Relaxed structures from a DFT study of these cases:
- the reaction C3H9Si* + H2O → C3H10OSi + H* at a full inhibitor layer of (dimethylamino)trimethylsilane (bound by SiMe3(NMe2) + H* → SiC3H9* + C2H7N; 2.8 per nm²) on amorphous SiO2 with 4.1 OH per nm²
- H2O adsorbed on a full inhibitor layer of (dimethylamino)trimethylsilane (bound by SiMe3(NMe2) + H* → SiC3H9* + C2H7N; 2.8 per nm²) on amorphous SiO2 with 4.1 OH per nm²

They can include metastable forms and reference structures, such as a clean host or a free molecule. Learned potentials proposed many of the starting structures, and made any amorphous part.

A slab (C12H46O61Si33), relaxed in r2SCAN+rVV10 with the first 34 atoms held:
152
Lattice="12.0481 0 0 -0.1842 12.0409 0 0 0 30" pbc="T T F"
H 6.495 8.504 6
H 1.397 2.37 6.221
H 5.891 4.253 6.189
H 11.44 11.547 6.235
O 0.269 11.591 6.618
O 0.771 2.226 6.933
O 8.161 3.645 7.092
H 10.633 4.226 7.212
Si 6.606 3.958 7.436
Si 6.571 8.685 7.449
Si 0.771 0.764 7.654
O 7.192 10.182 7.744
H 2.94 4.14 7.884
Si 9.444 3.98 8.027
O 5.941 2.668 8.148
O 7.549 7.546 8.092
O 5.076 8.57 8.086
O 2.237 0.405 8.21
O 6.488 5.182 8.481
O 9.145 0.083 8.704
O 11.695 0.874 8.784
O 9.067 5.368 8.81
O 3.884 10.753 8.875
O 9.703 2.679 8.951
Si 7.654 6.183 8.968
Si 7.948 10.878 9.001
Si 3.326 0.06 9.346
Si 10.2 1.178 9.301
Si 4.285 9.267 9.312
O 8.806 9.659 9.647
O 2.968 8.441 9.835
O 6.863 11.426 10.101
O 5.329 9.28 10.562
O 2.308 11.819 10.685
Si 3.007 4.296 9.33
O 3.016 5.892 9.466
O 4.471 1.162 9.663
Si 5.358 2.517 9.658
O 4.371 3.74 9.99
O 1.792 3.602 10.154
O 7.307 6.466 10.512
Si 2.859 7.022 10.577
O 6.546 2.646 10.76
O 10.335 1.099 10.909
Si 9.213 9.486 11.211
O 1.417 6.787 11.288
O 10.686 10.052 11.485
O 11.745 3.254 11.588
O 4.142 7.032 11.587
Si 1.313 3.31 11.677
O 9.033 7.969 11.711
Si 7.11 11.472 11.719
O 9.044 3.171 11.784
Si 10.452 2.353 11.944
Si 7.693 7.082 11.946
Si 4.994 8.396 11.917
Si 7.592 2.46 11.98
Si 2.006 0.295 12.13
O 7.89 0.876 12.07
O 8.205 10.372 12.095
O 1.999 1.928 12.218
O 0.313 11.86 12.373
O 6.431 7.963 12.512
O 1.733 4.572 12.645
Si 1.18 6.105 12.745
Si 11.394 10.653 12.807
O 5.908 11.204 12.775
O 3.991 9.228 12.875
O 8.01 5.93 13.014
O 2.754 11.598 13.233
O 0.235 9.397 13.32
O 10.705 1.832 13.442
O 7.029 2.854 13.448
O 11.729 6.094 13.354
O 1.942 7.19 13.724
Si 3.363 10.269 13.945
O 10.349 11.287 13.893
Si 1.121 8.499 14.331
H 3.776 7.091 14.414
Si 5.923 11.307 14.421
Si 10.199 0.738 14.52
Si 8.381 5.976 14.6
H 4.82 4.391 14.736
O 6.074 0.83 14.809
O 8.646 1.115 14.802
Si 7.251 1.931 14.781
O 9.71 6.899 14.798
H 4.099 2.794 14.917
Si 11.265 6.51 14.881
O 2.267 9.495 14.866
H 6.309 6.848 15.034
O 4.521 7.06 15.034
O 4.512 10.733 14.953
H 1.943 0.624 15.139
O 8.826 4.525 15.141
O 7.116 10.52 15.142
O 7.164 6.614 15.442
O 0.067 7.837 15.357
C 4.379 3.701 15.46
H 1.472 2.233 15.672
H 8.198 4.048 15.708
H 4.263 6.393 15.678
H 3.452 4.138 15.843
O 10.937 0.874 15.932
O 11.634 5.343 15.914
C 1.679 1.216 16.018
O 7.025 2.845 16.104
H 11.877 10.186 16.118
H 9.655 9.354 16.213
H 2.561 1.244 16.66
Si 5.575 3.301 16.834
H 8.594 8.071 16.79
Si 7.4 10.22 16.768
Si 0.196 0.491 16.874
H 5.556 8.584 16.901
C 8.871 9.113 16.932
C 0.131 10.686 17.037
H 4.792 0.991 17.317
H 1.15 10.369 17.272
H 8.919 0.199 17.359
H 6.351 5.607 17.357
H 7.197 0.542 17.497
H 10.147 3.212 17.451
H 1.52 3.564 17.479
C 5.888 9.426 17.511
Si 11.66 5.185 17.567
H 5.052 10.124 17.596
H 2.052 5.228 17.747
C 7.772 11.818 17.657
H 11.519 10.317 17.825
C 4.939 1.908 17.891
H 9.294 4.69 17.895
C 5.954 4.76 17.918
H 9.285 9.231 17.937
C 1.287 4.489 18.006
C 10.214 4.12 18.054
H 10.578 7.356 18.074
H 0.282 7.511 18.124
H 3.975 2.197 18.323
H 5.048 5.081 18.44
C 11.498 6.853 18.378
H 6.123 9.054 18.512
C 11.979 1.176 18.583
H -0.025 2.26 18.644
H 5.616 1.692 18.72
H 6.685 4.483 18.682
H 7.81 11.616 18.732
H 11.007 0.855 18.968
H 10.251 3.834 19.108
H 1.372 4.296 19.079
H 0.697 0.768 19.249
H 11.471 6.739 19.465

A slab (C12H46O61Si33), relaxed in r2SCAN+rVV10 with the first 34 atoms held:
152
Lattice="12.0481 0 0 -0.1842 12.0409 0 0 0 30" pbc="T T F"
H 6.495 8.504 6
H 1.397 2.37 6.221
H 5.891 4.253 6.189
H 11.44 11.547 6.235
O 0.269 11.591 6.618
O 0.771 2.226 6.933
O 8.161 3.645 7.092
H 10.633 4.226 7.212
Si 6.606 3.958 7.436
Si 6.571 8.685 7.449
Si 0.771 0.764 7.654
O 7.192 10.182 7.744
H 2.94 4.14 7.884
Si 9.444 3.98 8.027
O 5.941 2.668 8.148
O 7.549 7.546 8.092
O 5.076 8.57 8.086
O 2.237 0.405 8.21
O 6.488 5.182 8.481
O 9.145 0.083 8.704
O 11.695 0.874 8.784
O 9.067 5.368 8.81
O 3.884 10.753 8.875
O 9.703 2.679 8.951
Si 7.654 6.183 8.968
Si 7.948 10.878 9.001
Si 3.326 0.06 9.346
Si 10.2 1.178 9.301
Si 4.285 9.267 9.312
O 8.806 9.659 9.647
O 2.968 8.441 9.835
O 6.863 11.426 10.101
O 5.329 9.28 10.562
O 2.308 11.819 10.685
Si 3.015 4.3 9.329
O 3.034 5.896 9.462
O 4.472 1.161 9.662
Si 5.36 2.515 9.659
O 4.378 3.741 9.991
O 1.801 3.609 10.153
O 7.307 6.439 10.521
Si 2.857 7.021 10.575
O 6.543 2.634 10.767
O 10.336 1.094 10.908
Si 9.226 9.482 11.207
O 1.407 6.78 11.266
O 10.695 10.048 11.494
O 11.74 3.264 11.553
O 4.137 7.036 11.591
Si 1.306 3.321 11.672
O 9.029 7.963 11.695
Si 7.12 11.462 11.723
O 9.045 3.171 11.763
Si 10.457 2.361 11.926
Si 7.684 7.086 11.941
Si 4.977 8.406 11.917
Si 7.601 2.452 11.976
Si 2.008 0.297 12.13
O 7.892 0.868 12.079
O 8.22 10.366 12.095
O 1.979 1.932 12.213
O 0.327 11.836 12.394
O 6.429 7.989 12.493
O 1.706 4.583 12.644
Si 1.163 6.124 12.736
Si 11.388 10.645 12.829
O 5.947 11.171 12.81
O 3.989 9.247 12.875
O 7.989 5.995 13.082
O 2.78 11.617 13.22
O 11.706 6.127 13.337
O 10.715 1.861 13.43
O 0.174 9.372 13.38
O 7.076 2.856 13.456
O 1.936 7.21 13.692
Si 3.356 10.28 13.949
O 10.34 11.314 13.896
Si 1.125 8.489 14.354
Si 10.247 0.772 14.529
Si 5.938 11.279 14.453
H 4.806 4.394 14.56
Si 8.291 6.32 14.657
H 3.764 6.972 14.709
O 6.147 0.801 14.835
Si 7.284 1.94 14.796
H 4.096 2.786 14.756
O 9.719 7.087 14.756
O 8.701 1.16 14.855
Si 11.232 6.542 14.862
H 7.08 8.201 14.907
O 2.241 9.532 14.859
O 4.505 10.748 14.957
H 1.872 0.449 15.093
O 7.105 7.288 15.225
O 7.072 10.432 15.238
C 4.352 3.71 15.282
H 5.195 7.043 15.291
O 0.122 7.779 15.401
O 4.263 7.195 15.502
H 3.425 4.174 15.629
O 8.45 5.022 15.559
H 7.817 4.302 15.729
O 11.421 5.303 15.85
O 11.056 0.924 15.901
C 1.832 0.773 16.132
H 2.012 1.85 16.14
O 6.991 2.904 16.064
H 11.51 10.074 16.103
H 9.362 9.004 16.543
H 2.659 0.287 16.654
Si 5.497 3.391 16.712
Si 0.2 0.324 16.892
Si 7.261 10.293 16.921
C 11.854 10.525 17.034
H 6.217 5.743 17.099
H 5.193 8.935 17.149
H 1.482 3.617 17.249
H 9.005 0.16 17.328
H 4.785 1.089 17.262
H 8.133 8.015 17.334
C 8.559 9.016 17.282
H 0.745 10.042 17.313
H 10.254 2.951 17.363
H 7.333 0.7 17.46
Si 11.533 5.076 17.494
H 1.929 5.307 17.495
C 5.847 4.917 17.707
C 5.635 9.789 17.668
H 4.902 10.598 17.65
C 7.824 11.909 17.659
C 4.873 2.027 17.811
C 1.238 4.52 17.81
H 11.114 10.277 17.798
H 9.252 4.307 17.874
C 10.234 3.845 17.989
H -0.081 7.446 18.103
H 3.882 2.283 18.197
H 4.925 5.258 18.185
H 10.242 7.082 18.155
H 9.005 9.246 18.253
C 11.234 6.686 18.379
H 6.58 4.71 18.491
C 0.028 1.048 18.595
H 0.262 2.11 18.643
H 5.534 1.868 18.666
H 5.797 9.507 18.713
H 7.859 11.774 18.745
H 1.42 4.32 18.869
H 11.067 0.904 18.988
H 10.349 3.537 19.031
H 0.72 0.522 19.26
H 11.291 6.534 19.461

A slab (C12H44O60Si33), relaxed in r2SCAN+rVV10 with the first 34 atoms held:
149
Lattice="12.0481 0 0 -0.1842 12.0409 0 0 0 30" pbc="T T F"
H 6.495 8.504 6
H 1.397 2.37 6.221
H 5.891 4.253 6.189
H 11.44 11.547 6.235
O 0.269 11.591 6.618
O 0.771 2.226 6.933
O 8.161 3.645 7.092
H 10.633 4.226 7.212
Si 6.606 3.958 7.436
Si 6.571 8.685 7.449
Si 0.771 0.764 7.654
O 7.192 10.182 7.744
H 2.94 4.14 7.884
Si 9.444 3.98 8.027
O 5.941 2.668 8.148
O 7.549 7.546 8.092
O 5.076 8.57 8.086
O 2.237 0.405 8.21
O 6.488 5.182 8.481
O 9.145 0.083 8.704
O 11.695 0.874 8.784
O 9.067 5.368 8.81
O 3.884 10.753 8.875
O 9.703 2.679 8.951
Si 7.654 6.183 8.968
Si 7.948 10.878 9.001
Si 3.326 0.06 9.346
Si 10.2 1.178 9.301
Si 4.285 9.267 9.312
O 8.806 9.659 9.647
O 2.968 8.441 9.835
O 6.863 11.426 10.101
O 5.329 9.28 10.562
O 2.308 11.819 10.685
Si 3.008 4.299 9.329
O 3.024 5.896 9.453
O 4.472 1.162 9.663
Si 5.358 2.517 9.659
O 4.372 3.742 9.99
O 1.794 3.608 10.154
O 7.299 6.457 10.515
Si 2.856 7.018 10.571
O 6.545 2.644 10.762
O 10.334 1.096 10.909
Si 9.212 9.49 11.213
O 1.414 6.772 11.274
O 10.683 10.051 11.502
O 11.747 3.249 11.582
O 4.145 7.029 11.574
Si 1.315 3.316 11.678
O 9.023 7.97 11.703
Si 7.109 11.477 11.719
O 9.049 3.176 11.769
Si 10.454 2.354 11.94
Si 7.69 7.079 11.941
Si 4.982 8.393 11.912
Si 7.6 2.465 11.975
Si 2.001 0.298 12.127
O 7.891 0.88 12.075
O 8.198 10.37 12.096
O 1.999 1.93 12.214
O 0.308 11.866 12.376
O 6.424 7.961 12.522
O 1.727 4.574 12.647
Si 1.182 6.114 12.747
Si 11.391 10.659 12.823
O 5.906 11.215 12.774
O 4.006 9.234 12.881
O 8.009 5.954 13.04
O 2.752 11.597 13.226
O 10.689 1.847 13.448
O 7.059 2.876 13.448
O 11.726 6.098 13.353
O 0.229 9.412 13.353
O 1.94 7.207 13.697
Si 3.359 10.271 13.942
O 10.339 11.305 13.899
Si 1.136 8.492 14.334
Si 5.915 11.324 14.417
Si 10.194 0.753 14.533
Si 8.334 6.158 14.629
H 4.852 4.644 14.741
H 6.66 7.614 14.727
O 6.07 0.847 14.801
O 8.641 1.136 14.828
Si 7.244 1.95 14.785
H 4.133 3.028 14.784
O 9.718 7.001 14.755
Si 11.253 6.536 14.87
O 2.281 9.493 14.87
H 1.93 0.711 15.023
O 4.509 10.743 14.951
O 7.099 10.519 15.142
O 7.095 6.974 15.3
C 4.395 3.896 15.395
O 8.636 4.801 15.411
O 0.094 7.826 15.372
H 1.422 2.308 15.56
H 7.954 4.186 15.736
H 3.465 4.318 15.783
O 10.938 0.884 15.943
C 1.675 1.301 15.904
O 11.524 5.346 15.904
O 6.988 2.889 16.081
H -0.095 10.22 16.086
H 9.703 9.563 16.193
H 2.577 1.365 16.514
Si 0.252 0.537 16.824
Si 5.546 3.436 16.781
H 8.76 8.206 16.794
Si 7.401 10.258 16.775
C 8.954 9.267 16.929
H 5.725 8.441 16.985
C 0.224 10.734 16.991
H 6.38 5.73 17.233
H 1.253 10.435 17.202
H 4.687 1.162 17.301
H 8.753 0.337 17.37
H 1.553 3.684 17.388
H 7.006 0.539 17.501
H 10.211 3.119 17.453
C 5.944 9.367 17.52
H 5.043 9.985 17.515
Si 11.606 5.18 17.554
H 1.997 5.373 17.644
C 7.642 11.881 17.661
C 6.011 4.895 17.83
H 11.639 10.368 17.801
C 4.845 2.089 17.856
C 1.288 4.591 17.933
H 9.38 9.417 17.924
H 9.293 4.535 17.951
C 10.248 4.019 18.071
H 0.052 7.559 18.083
H 10.37 7.238 18.178
H 3.881 2.413 18.259
H 5.136 5.244 18.385
C 11.356 6.824 18.393
C 0.077 1.211 18.549
H 0.125 2.294 18.615
H 6.776 4.62 18.559
H 6.168 9.103 18.557
H 5.5 1.873 18.704
H 7.692 11.681 18.736
H 11.183 0.884 18.995
H 1.427 4.397 19
H 10.344 3.717 19.117
H 0.89 0.8 19.156
H 11.431 6.698 19.477

A slab (C9H36O60Si32), relaxed in r2SCAN+rVV10 with the first 34 atoms held:
137
Lattice="12.0481 0 0 -0.1842 12.0409 0 0 0 30" pbc="T T F"
H 6.495 8.504 6
H 1.397 2.37 6.221
H 5.891 4.253 6.189
H 11.44 11.547 6.235
O 0.269 11.591 6.618
O 0.771 2.226 6.933
O 8.161 3.645 7.092
H 10.633 4.226 7.212
Si 6.606 3.958 7.436
Si 6.571 8.685 7.449
Si 0.771 0.764 7.654
O 7.192 10.182 7.744
H 2.94 4.14 7.884
Si 9.444 3.98 8.027
O 5.941 2.668 8.148
O 7.549 7.546 8.092
O 5.076 8.57 8.086
O 2.237 0.405 8.21
O 6.488 5.182 8.481
O 9.145 0.083 8.704
O 11.695 0.874 8.784
O 9.067 5.368 8.81
O 3.884 10.753 8.875
O 9.703 2.679 8.951
Si 7.654 6.183 8.968
Si 7.948 10.878 9.001
Si 3.326 0.06 9.346
Si 10.2 1.178 9.301
Si 4.285 9.267 9.312
O 8.806 9.659 9.647
O 2.968 8.441 9.835
O 6.863 11.426 10.101
O 5.329 9.28 10.562
O 2.308 11.819 10.685
Si 3.012 4.302 9.328
O 3.036 5.898 9.454
O 4.471 1.161 9.659
Si 5.355 2.515 9.656
O 4.373 3.74 9.991
O 1.795 3.615 10.152
O 7.304 6.45 10.521
Si 2.862 7.02 10.571
O 6.54 2.632 10.76
O 10.331 1.095 10.907
Si 9.218 9.48 11.208
O 1.417 6.779 11.266
O 10.699 10.022 11.479
O 11.74 3.264 11.562
O 4.144 7.035 11.582
O 9.039 3.183 11.734
Si 1.308 3.324 11.673
O 9.018 7.965 11.709
Si 7.115 11.471 11.717
Si 10.447 2.37 11.915
Si 4.976 8.404 11.92
Si 7.6 2.462 11.966
Si 7.684 7.076 11.951
Si 1.999 0.299 12.131
O 7.888 0.876 12.089
O 8.213 10.372 12.089
O 1.983 1.934 12.21
O 0.306 11.853 12.362
O 6.417 7.962 12.528
O 1.714 4.583 12.645
Si 1.182 6.129 12.739
Si 11.388 10.647 12.803
O 5.914 11.186 12.768
O 3.988 9.247 12.88
O 8.007 5.96 13.063
O 2.745 11.619 13.249
O 11.718 6.131 13.325
O 10.665 1.866 13.422
O 7.08 2.885 13.441
O 0.21 9.407 13.369
O 1.932 7.218 13.701
O 10.294 11.303 13.827
Si 3.35 10.284 13.953
H 4.251 3.429 14.449
Si 1.128 8.5 14.35
Si 5.927 11.309 14.411
Si 10.194 0.738 14.478
H 5.157 4.939 14.605
Si 8.344 6.149 14.652
O 6.091 0.839 14.762
Si 7.248 1.955 14.775
O 9.731 6.983 14.786
H 6.684 7.624 14.786
O 8.67 1.176 14.872
Si 11.271 6.53 14.857
O 2.267 9.51 14.884
O 4.521 10.732 14.952
O 7.12 10.525 15.141
C 4.547 4.214 15.15
O 7.12 6.968 15.34
O 8.639 4.787 15.441
O 0.099 7.816 15.395
H 3.636 4.727 15.473
H 7.935 4.184 15.744
O 11.09 0.731 15.823
O 11.567 5.296 15.836
O 6.937 2.897 16.058
H 9.322 8.705 16.304
H 10.964 1.454 16.445
H 9.95 10.348 16.461
Si 5.46 3.52 16.615
H 4.299 1.332 16.745
Si 7.502 10.315 16.767
C 9.22 9.638 16.856
H 6.203 8.214 17.099
H 10.18 3.122 17.272
H 8.416 0.588 17.388
C 4.478 2.166 17.426
H 6.464 5.654 17.365
H 6.664 0.416 17.538
H 11.903 2.656 17.5
H 2 4.686 17.494
Si 11.619 5.094 17.48
H 5.234 9.646 17.482
C 6.231 9.204 17.551
H 3.505 2.559 17.734
C 7.433 11.945 17.676
C 11.106 3.335 17.817
C 5.925 4.833 17.842
H 1.651 6.391 17.798
H 9.437 6.175 17.923
H 9.478 9.447 17.902
C 1.331 5.371 18.022
H 10.764 7.331 18.084
H 4.972 1.783 18.321
H 5.028 5.254 18.305
C 10.459 6.302 18.289
H 6.549 4.422 18.639
H 6.466 9.079 18.612
H 7.539 11.741 18.746
H 10.922 3.152 18.877
H 1.46 5.205 19.094
H 10.448 6.168 19.373
